Relaxed surfaces of NiAg2GeO4 (P2/m)

Miller indices refer to the conventional cell with roughly a = 5.2 Å, b = 3.0 Å, c = 6.5 Å, beta = 107.4°. A slab's termination, or an adsorbate's site, needn't be the most stable one. Unless it was free, the lattice is the bulk crystal's, which may come from another functional.

A (11-1) slab (20 Ag, 10 Ge, 10 Ni and 40 O atoms), relaxed in r2SCAN+U:
80
Lattice="6.9543 0 0 2.1774 10.9602 0 0 0 25.6086" pbc="T T F"
O 0.347 0.383 7.237
O 4.913 5.863 7.237
O 6.34 2.977 7.38
O 3.952 8.457 7.38
Ag 2.28 1.148 7.729
Ag 6.845 6.628 7.729
Ag 1.141 3.92 7.871
Ni 4.671 3.964 7.856
Ni 2.283 9.444 7.856
Ag 5.707 9.4 7.871
Ge 5.945 1.304 7.954
Ge 3.557 6.785 7.954
O 4.214 1.941 8.148
O 1.826 7.421 8.148
O 2.901 4.875 8.45
O 7.467 10.355 8.45
O 6.299 1.326 9.784
O 4.976 4.225 9.82
O 3.91 6.806 9.784
O 2.587 9.705 9.82
Ag 1.113 2.295 10.332
Ni 4.555 2.292 10.308
Ge 3.357 5.014 10.311
Ag 6.85 5.041 10.301
Ni 2.166 7.772 10.308
Ag 5.679 7.775 10.332
Ag 4.462 10.521 10.301
Ge 7.923 10.494 10.311
O 4.156 0.358 10.815
O 1.767 5.839 10.815
O 2.853 3.257 10.935
O 7.419 8.737 10.935
O 3.894 5.19 12.184
O 8.46 10.67 12.184
O 4.971 2.627 12.289
O 2.583 8.107 12.289
Ag 1.089 0.686 12.804
Ni 4.566 0.686 12.804
Ge 3.372 3.426 12.804
Ag 6.849 3.426 12.804
Ni 2.177 6.166 12.804
Ag 5.655 6.166 12.804
Ag 4.46 8.906 12.804
Ge 7.937 8.906 12.804
O 1.772 4.226 13.319
O 6.338 9.706 13.319
O 2.849 1.663 13.424
O 7.415 7.143 13.424
O 3.89 3.596 14.674
O 8.456 9.076 14.674
O 4.976 1.014 14.794
O 2.588 6.494 14.794
Ge 3.386 1.839 15.297
Ag 6.847 1.812 15.307
Ni 2.188 4.561 15.301
Ag 5.63 4.557 15.277
Ag 4.459 7.292 15.307
Ge 7.952 7.319 15.297
Ag 3.242 10.038 15.277
Ni 6.754 10.041 15.301
O 2.833 0.047 15.825
O 1.768 2.628 15.788
O 7.399 5.527 15.825
O 6.334 8.108 15.788
O 3.842 1.978 17.158
O 8.408 7.458 17.158
O 2.529 4.912 17.46
O 7.095 10.392 17.46
Ge 3.187 0.068 17.655
Ag 5.602 2.932 17.738
Ge 7.752 5.548 17.655
Ag 3.214 8.412 17.738
Ni 2.072 2.889 17.753
Ni 6.638 8.369 17.753
Ag 6.852 0.224 17.88
Ag 4.464 5.704 17.88
O 7.357 3.875 18.228
O 4.969 9.355 18.228
O 1.83 0.99 18.371
O 6.396 6.47 18.371

A (010) slab (16 Ag, 8 Ge, 8 Ni and 32 O atoms), relaxed in r2SCAN+U:
64
Lattice="6.9543 0 0 2.1774 9.2249 0 0 0 26.2368" pbc="T T F"
Ag 3.477 0 7.288
O 5.297 0.994 7.322
O 3.835 8.231 7.322
Ni 0 0 7.38
O 0.398 1.475 8.633
Ag 2.326 2.348 8.639
O 4.234 3.219 8.574
O 4.897 6.005 8.574
Ag 6.806 6.877 8.639
O 8.733 7.75 8.633
Ge 5.608 2.119 8.733
Ge 3.524 7.106 8.733
Ni 4.566 4.612 10.031
O 6.285 3.44 10.136
Ag 1.089 4.612 10.109
O 2.846 5.784 10.136
Ni 0 0 10.214
Ag 3.477 0 10.219
O 5.25 1.095 10.242
O 3.882 8.13 10.242
Ag 2.296 2.318 11.627
Ge 5.787 2.35 11.647
O 4.169 3.265 11.596
O 4.963 5.96 11.596
Ge 3.344 6.875 11.647
Ag 6.836 6.907 11.627
O 0.42 1.362 11.655
O 8.712 7.863 11.655
Ni 0 0 13.148
Ag 3.477 0 13.144
O 5.233 1.155 13.118
O 6.287 3.458 13.119
Ag 1.089 4.612 13.093
Ni 4.566 4.612 13.088
O 2.844 5.767 13.119
O 3.899 8.07 13.118
O 0.397 1.348 14.641
Ag 2.27 2.294 14.61
Ge 5.733 2.263 14.59
O 4.146 3.251 14.582
O 4.986 5.974 14.582
Ag 6.862 6.931 14.61
Ge 3.399 6.962 14.59
O 8.735 7.877 14.641
O 6.271 3.518 15.995
Ag 1.089 4.612 16.017
Ni 4.566 4.612 16.022
O 2.861 5.707 15.995
Ag 3.477 0 16.128
O 5.235 1.172 16.101
O 3.897 8.053 16.101
Ni 0 0 16.206
Ge 5.912 2.493 17.504
Ge 3.22 6.732 17.504
Ag 2.24 2.264 17.598
O 4.168 3.138 17.604
O 4.964 6.087 17.604
Ag 6.892 6.961 17.598
O 0.332 1.393 17.663
O 8.8 7.832 17.663
O 6.223 3.618 18.915
Ag 1.089 4.612 18.948
Ni 4.566 4.612 18.857
O 2.908 5.607 18.915
